Relaxed surfaces of AgPt3 (Pm-3m)

Miller indices refer to the conventional cell with roughly a = 4.0 Å. A slab's termination, or an adsorbate's site, needn't be the most stable one. Unless it was free, the lattice is the bulk crystal's, which may come from another functional.

A (111) slab (4 Ag and 12 Pt atoms), relaxed in r2SCAN:
16
Lattice="5.6116 0 0 2.8058 4.8598 0 0 0 21.2727" pbc="T T F"
Ag 5.612 3.24 6.972
Pt 1.394 0.805 7.274
Pt 4.217 0.805 7.274
Pt 2.806 3.25 7.274
Ag 2.806 1.62 9.519
Pt 5.612 1.648 9.499
Pt 4.233 4.036 9.499
Pt 6.99 4.036 9.499
Ag 0 0 11.754
Pt 4.233 2.444 11.773
Pt 6.99 2.444 11.773
Pt 5.612 4.832 11.773
Pt 1.412 0.815 13.998
Pt 4.2 0.815 13.998
Pt 2.806 3.23 13.998
Ag 5.612 3.24 14.301

A (111) slab with C added as an adsorbate (12 Ag, 1 C and 36 Pt atoms), relaxed in r2SCAN with the first 24 atoms held:
49
Lattice="8.4173 4.8598 0 0 9.7195 0 0 0 21.2727" pbc="T T F"
Ag 0 3.24 5.722
Ag 5.612 3.24 5.722
Ag 2.806 8.1 5.722
Pt 1.394 0.805 6.024
Pt 2.806 3.25 6.024
Pt 1.412 5.665 6.024
Pt 4.2 5.665 6.024
Pt 7.023 5.665 6.024
Pt 0 8.11 6.024
Pt 5.612 8.11 6.024
Pt 4.217 10.524 6.024
Pt 7.006 10.524 6.024
Pt 0 1.648 8.249
Pt 1.379 4.036 8.249
Pt 4.233 4.036 8.249
Pt 6.99 4.036 8.249
Pt 2.806 6.508 8.249
Pt 1.427 8.895 8.249
Pt 4.184 8.895 8.249
Pt 7.039 8.895 8.249
Pt 5.612 11.368 8.249
Ag 2.806 1.62 8.269
Ag 0 6.48 8.269
Ag 5.612 6.48 8.269
Ag 0 0 10.479
Pt 1.391 2.441 10.529
Pt 4.22 2.441 10.529
Pt 0.004 4.844 10.529
Pt 5.607 4.844 10.529
Pt 1.418 7.294 10.529
Pt 4.193 7.294 10.529
Pt 7.048 7.309 10.518
Pt 2.806 9.681 10.518
Ag 5.612 9.72 10.479
Pt 6.981 12.169 10.518
Ag 2.806 4.86 10.608
Pt 7.069 5.684 12.745
Pt 5.651 8.14 12.745
Pt 1.388 10.475 12.745
Pt 4.223 10.475 12.745
Pt 6.96 10.544 12.745
Pt 8.377 12.999 12.745
Pt 2.806 3.01 12.926
Pt 1.204 5.785 12.926
Pt 4.408 5.785 12.926
Ag 0.008 3.245 13.053
Ag 5.603 3.245 13.053
Ag 2.806 8.09 13.053
C 2.806 4.86 13.299

A (111) slab with C added as an adsorbate (12 Ag, 1 C and 36 Pt atoms), relaxed in r2SCAN with the first 24 atoms held:
49
Lattice="8.4173 4.8598 0 0 9.7195 0 0 0 21.2727" pbc="T T F"
Ag 0 3.24 5.722
Ag 5.612 3.24 5.722
Ag 2.806 8.1 5.722
Pt 1.394 0.805 6.024
Pt 2.806 3.25 6.024
Pt 1.412 5.665 6.024
Pt 4.2 5.665 6.024
Pt 7.023 5.665 6.024
Pt 0 8.11 6.024
Pt 5.612 8.11 6.024
Pt 4.217 10.524 6.024
Pt 7.006 10.524 6.024
Pt 0 1.648 8.249
Pt 1.379 4.036 8.249
Pt 4.233 4.036 8.249
Pt 6.99 4.036 8.249
Pt 2.806 6.508 8.249
Pt 1.427 8.895 8.249
Pt 4.184 8.895 8.249
Pt 7.039 8.895 8.249
Pt 5.612 11.368 8.249
Ag 2.806 1.62 8.269
Ag 0 6.48 8.269
Ag 5.612 6.48 8.269
Pt 0.009 4.824 10.51
Pt 5.602 4.824 10.51
Ag 2.806 4.868 10.513
Ag 8.41 4.856 10.513
Pt 1.429 7.315 10.51
Pt 4.183 7.315 10.51
Pt 7.05 7.299 10.51
Ag 5.618 9.716 10.513
Pt 6.979 12.159 10.51
Pt 1.399 2.432 10.553
Pt 4.213 2.432 10.553
Pt 2.806 9.715 10.553
Pt 1.382 5.733 12.756
Pt 4.23 5.733 12.756
Pt 6.949 5.656 12.756
Pt 5.656 8.05 12.756
Pt 7.08 10.516 12.756
Pt 8.373 12.909 12.756
Pt 1.214 0.701 12.889
Pt 2.806 3.457 12.889
Pt 4.397 10.421 12.889
Ag 0.006 3.236 13.043
Ag 5.605 3.236 13.043
Ag 2.806 8.107 13.043
C 2.806 1.62 13.294

A (111) slab with CH3 added as an adsorbate (12 Ag, 1 C, 3 H and 36 Pt atoms), relaxed in r2SCAN with the first 24 atoms held:
52
Lattice="8.4173 4.8598 0 0 9.7195 0 0 0 21.2727" pbc="T T F"
Ag 0 3.24 5.722
Ag 5.612 3.24 5.722
Ag 2.806 8.1 5.722
Pt 1.394 0.805 6.024
Pt 2.806 3.25 6.024
Pt 1.412 5.665 6.024
Pt 4.2 5.665 6.024
Pt 7.023 5.665 6.024
Pt 0 8.11 6.024
Pt 5.612 8.11 6.024
Pt 4.217 10.524 6.024
Pt 7.006 10.524 6.024
Pt 0 1.648 8.249
Pt 1.379 4.036 8.249
Pt 4.233 4.036 8.249
Pt 6.99 4.036 8.249
Pt 2.806 6.508 8.249
Pt 1.427 8.895 8.249
Pt 4.184 8.895 8.249
Pt 7.039 8.895 8.249
Pt 5.612 11.368 8.249
Ag 2.806 1.62 8.269
Ag 0 6.48 8.269
Ag 5.612 6.48 8.269
Pt 1.39 2.437 10.517
Pt 0.009 4.829 10.513
Pt 5.62 4.815 10.514
Ag 2.818 4.853 10.504
Pt 1.445 7.303 10.515
Pt 4.201 7.305 10.522
Pt 7.046 7.296 10.513
Ag 0.011 9.71 10.503
Pt 2.824 9.708 10.541
Ag 5.605 9.723 10.542
Pt 4.226 12.137 10.542
Pt 6.996 12.147 10.523
Pt 2.841 3.212 12.749
Pt 4.252 5.653 12.744
Pt 0.036 8.067 12.744
Pt 1.439 10.51 12.747
Pt 1.425 5.652 12.753
Pt 7.039 5.657 12.753
Pt 5.659 8.052 12.76
Pt 7.077 10.51 12.761
Pt 4.249 10.507 12.943
Ag 0.038 3.216 13.041
Ag 2.836 8.068 13.026
Ag 5.654 12.949 13.026
C 4.319 10.444 14.996
H 5.008 9.661 15.313
H 3.313 10.242 15.363
H 4.658 11.411 15.368

A (111) slab with CH3 added as an adsorbate (12 Ag, 1 C, 3 H and 36 Pt atoms), relaxed in r2SCAN with the first 24 atoms held:
52
Lattice="8.4173 4.8598 0 0 9.7195 0 0 0 21.2727" pbc="T T F"
Ag 0 3.24 5.722
Ag 5.612 3.24 5.722
Ag 2.806 8.1 5.722
Pt 1.394 0.805 6.024
Pt 2.806 3.25 6.024
Pt 1.412 5.665 6.024
Pt 4.2 5.665 6.024
Pt 7.023 5.665 6.024
Pt 0 8.11 6.024
Pt 5.612 8.11 6.024
Pt 4.217 10.524 6.024
Pt 7.006 10.524 6.024
Pt 0 1.648 8.249
Pt 1.379 4.036 8.249
Pt 4.233 4.036 8.249
Pt 6.99 4.036 8.249
Pt 2.806 6.508 8.249
Pt 1.427 8.895 8.249
Pt 4.184 8.895 8.249
Pt 7.039 8.895 8.249
Pt 5.612 11.368 8.249
Ag 2.806 1.62 8.269
Ag 0 6.48 8.269
Ag 5.612 6.48 8.269
Ag 0 0.004 10.539
Pt 1.39 2.434 10.521
Pt 4.239 2.447 10.514
Pt 0 4.823 10.505
Ag 2.817 4.856 10.5
Pt 1.429 7.299 10.508
Pt 4.179 7.307 10.514
Pt 7.027 7.293 10.521
Ag 5.6 9.716 10.5
Pt 6.988 12.159 10.508
Pt 5.636 4.851 10.553
Pt 2.781 9.711 10.553
Pt 2.821 3.213 12.741
Pt 1.412 5.645 12.743
Pt 0 7.985 12.737
Pt 5.597 8.072 12.741
Pt 7.005 10.505 12.743
Pt 4.232 5.65 12.753
Pt 4.186 10.51 12.753
Pt 7.012 5.626 12.851
Pt 1.405 10.485 12.851
Ag 0 3.261 12.963
Ag 2.81 8.06 13.044
Ag 5.608 12.92 13.044
C 0 0.759 14.649
H 0.866 1.32 15.032
H 7.552 6.18 15.032
H 0 9.471 15.056
